Relaxed surfaces of BiNaTe2 (Fd-3m)

Miller indices refer to the conventional cell with roughly a = 12.7 Å. A slab's termination, or an adsorbate's site, needn't be the most stable one. Unless it was free, the lattice is the bulk crystal's, which may come from another functional.

A (100) slab (8 Bi, 8 Na and 16 Te atoms), relaxed in r2SCAN+rVV10:
32
Lattice="8.9912 0 0 0 8.9912 0 0 0 24.4218" pbc="T T F"
Te 6.743 2.14 7.301
Te 6.743 6.851 7.301
Te 2.248 2.248 7.474
Na 4.555 4.496 7.482
Na 8.932 4.496 7.482
Te 2.248 6.743 7.474
Bi 4.585 0 7.662
Bi 8.902 0 7.662
Na 6.743 2.273 10.416
Na 6.743 6.718 10.416
Bi 2.248 2.342 10.49
Bi 2.248 6.649 10.49
Te 0.026 0 10.605
Te 4.47 0 10.605
Te 0.04 4.496 10.664
Te 4.455 4.496 10.664
Te 2.248 2.288 13.758
Te 6.743 2.274 13.817
Te 2.248 6.703 13.758
Te 6.743 6.717 13.817
Bi 0.095 4.496 13.931
Bi 4.401 4.496 13.931
Na 0.025 0 14.005
Na 4.47 0 14.005
Bi 6.743 2.158 16.76
Bi 6.743 6.833 16.76
Na 2.248 2.188 16.939
Te 0 4.496 16.948
Te 4.496 4.496 16.948
Na 2.248 6.803 16.939
Te 4.604 0 17.121
Te 8.883 0 17.121

A (210) slab (16 Bi, 16 Na and 32 Te atoms), relaxed in r2SCAN+rVV10:
64
Lattice="12.7155 0 0 -6.3577 14.2163 0 0 0 24.8589" pbc="T T F"
Te -0.13 2.839 7.271
Te -3.133 10.021 7.443
Te 6.136 2.807 7.503
Na 0.048 10.013 7.534
Te 3.263 9.963 7.454
Na 2.98 2.937 7.653
Bi 9.775 2.967 7.703
Bi 6.332 10.01 7.74
Te 6.471 12.742 8.626
Te 9.509 5.641 8.826
Te 3.214 5.819 8.778
Na 0.021 5.517 8.859
Na 3.255 12.688 8.916
Te 0.009 12.836 8.912
Bi 6.161 5.398 8.973
Bi -3.141 12.482 9.006
Na -0.019 1.522 10.085
Bi 3.172 8.582 10.12
Bi 6.206 1.392 10.182
Te 9.494 1.461 10.222
Na -3.116 8.583 10.16
Te 0.079 8.523 10.311
Te 6.366 8.556 10.272
Te 3.154 1.384 10.414
Na 3.156 4.343 11.561
Na 6.349 11.459 11.555
Te 6.373 4.266 11.681
Bi 9.605 4.293 11.704
Bi 0.18 11.394 11.681
Te -0.043 4.273 11.777
Te -3.161 11.391 11.762
Te 3.171 11.364 11.763
Te -3.161 7.09 13.097
Te 3.171 7.117 13.095
Te -0.043 14.208 13.082
Te 0.015 -0.001 13.178
Bi 0.18 7.087 13.178
Bi -3.11 14.188 13.155
Na 6.349 7.022 13.304
Na 3.156 14.138 13.298
Te 9.512 2.881 14.445
Te 0.079 9.958 14.548
Te 3.136 2.804 14.637
Te 6.366 9.925 14.586
Bi -0.152 2.873 14.677
Na -3.116 9.898 14.699
Bi 3.172 9.899 14.739
Na 6.339 2.743 14.774
Te 0.009 5.646 15.947
Na 3.255 5.794 15.943
Bi 9.574 5.999 15.853
Bi 6.161 13.083 15.886
Te -3.206 12.84 16.033
Na 0.021 12.965 16
Te 3.214 12.662 16.081
Te 6.471 5.739 16.233
Bi 6.332 8.471 17.119
Bi 3.417 1.298 17.156
Na 9.338 1.328 17.206
Na 0.048 8.468 17.325
Te -0.222 1.458 17.356
Te -3.133 8.46 17.416
Te 3.263 8.518 17.405
Te 6.228 1.426 17.588

A (110) slab (12 Bi, 12 Na and 24 Te atoms), relaxed in r2SCAN+rVV10:
48
Lattice="8.9912 0 0 0 12.7155 0 0 0 28.399" pbc="T T F"
Te 2.248 0.098 7.32
Te 2.248 6.53 7.501
Na 2.248 9.691 7.646
Bi 2.248 2.915 7.783
Na 0.152 12.679 9.607
Na 4.344 12.679 9.607
Te 0.053 3.178 9.701
Te 4.443 3.178 9.701
Bi 0.234 6.546 9.747
Bi 4.262 6.546 9.747
Te 4.592 9.486 9.703
Te 8.895 9.486 9.703
Te 6.743 6.36 11.828
Te 2.248 6.336 11.94
Bi 6.743 9.475 11.892
Na 2.248 9.555 11.862
Te 6.743 12.657 11.927
Te 2.248 0.02 12.036
Bi 2.248 3.037 11.966
Na 6.743 3.148 12.008
Te 0.061 3.169 14.2
Te 4.434 3.169 14.2
Na 4.716 6.353 14.2
Na 8.77 6.353 14.2
Te 4.508 9.569 14.2
Te 8.978 9.569 14.2
Bi 4.561 12.622 14.2
Bi 8.926 12.622 14.2
Te 2.248 0.02 16.363
Bi 2.248 3.037 16.433
Na 6.743 3.148 16.391
Te 2.248 6.336 16.459
Bi 6.743 9.475 16.507
Na 2.248 9.555 16.537
Te 6.743 12.657 16.472
Te 6.743 6.36 16.571
Te 0.053 3.178 18.698
Te 4.443 3.178 18.698
Bi 0.234 6.546 18.652
Bi 4.262 6.546 18.652
Te 4.592 9.486 18.696
Te 8.895 9.486 18.696
Na 0.152 12.679 18.792
Na 4.344 12.679 18.792
Bi 2.248 2.915 20.616
Na 2.248 9.691 20.753
Te 2.248 6.53 20.898
Te 2.248 0.098 21.079
